Relaxed structures: La2Pd2Ge

In La2Pd2Ge, every La atom was replaced by Y or Lu. Each began in the structure of La2Pd2Ge, and the atoms and the lattice relaxed within its symmetry.

La2Pd2Ge (Immm), relaxed in PBEsol (our DFT code):
{"group": "Immm", "cell": {"a": 4.565, "b": 5.655, "c": 8.487}, "sites": [["Ge", "2b", 0, 0.5, 0.5], ["La", "4i", 0, 0, 0.2993], ["Pd", "4g", 0, 0.2597, 0]]}

La2Pd2Ge (Immm), relaxed in OFR2 (VASP):
{"group": "Immm", "cell": {"a": 4.583, "b": 5.689, "c": 8.47}, "sites": [["Ge", "2b", 0, 0.5, 0.5], ["La", "4i", 0, 0, 0.299], ["Pd", "4g", 0, 0.2612, 0]]}

Y2Pd2Ge (Immm), relaxed in PBEsol (our DFT code):
{"group": "Immm", "cell": {"a": 4.336, "b": 5.526, "c": 8.327}, "sites": [["Ge", "2b", 0, 0.5, 0.5], ["Pd", "4g", 0, 0.2605, 0], ["Y", "4i", 0, 0, 0.3003]]}

Y2Pd2Ge (Immm), relaxed in OFR2 (VASP):
{"group": "Immm", "cell": {"a": 4.35, "b": 5.552, "c": 8.306}, "sites": [["Ge", "2b", 0, 0.5, 0.5], ["Pd", "4g", 0, 0.2616, 0], ["Y", "4i", 0, 0, 0.3001]]}

Lu2Pd2Ge (Immm), unstable to distortion according to a learned potential, relaxed in PBEsol (our DFT code):
{"group": "Immm", "cell": {"a": 4.279, "b": 5.456, "c": 8.194}, "sites": [["Ge", "2b", 0, 0.5, 0.5], ["Lu", "4i", 0, 0, 0.3016], ["Pd", "4g", 0, 0.2601, 0]]}

Lu2Pd2Ge (Immm), unstable to distortion according to a learned potential, relaxed in OFR2 (VASP):
{"group": "Immm", "cell": {"a": 4.29, "b": 5.476, "c": 8.153}, "sites": [["Ge", "2b", 0, 0.5, 0.5], ["Lu", "4i", 0, 0, 0.3015], ["Pd", "4g", 0, 0.2611, 0]]}

Y2Pd2Ge (Immm), held on the lattice of La2Pd2Ge, relaxed in r2SCAN (our DFT code):
{"group": "Immm", "cell": {"a": 4.633, "b": 5.755, "c": 8.528}, "sites": [["Ge", "2b", 0, 0.5, 0.5], ["Pd", "4g", 0, 0.2621, 0], ["Y", "4i", 0, 0, 0.2984]]}

Y2Pd2Ge (Immm), held on the lattice of La2Pd2Ge, relaxed in PBEsol (our DFT code):
{"group": "Immm", "cell": {"a": 4.565, "b": 5.655, "c": 8.487}, "sites": [["Ge", "2b", 0, 0.5, 0.5], ["Pd", "4g", 0, 0.2601, 0], ["Y", "4i", 0, 0, 0.2995]]}

Y2Pd2Ge (Immm), held on the lattice of La2Pd2Ge, relaxed in OFR2 (VASP):
{"group": "Immm", "cell": {"a": 4.582, "b": 5.689, "c": 8.47}, "sites": [["Ge", "2b", 0, 0.5, 0.5], ["Pd", "4g", 0, 0.2618, 0], ["Y", "4i", 0, 0, 0.2991]]}
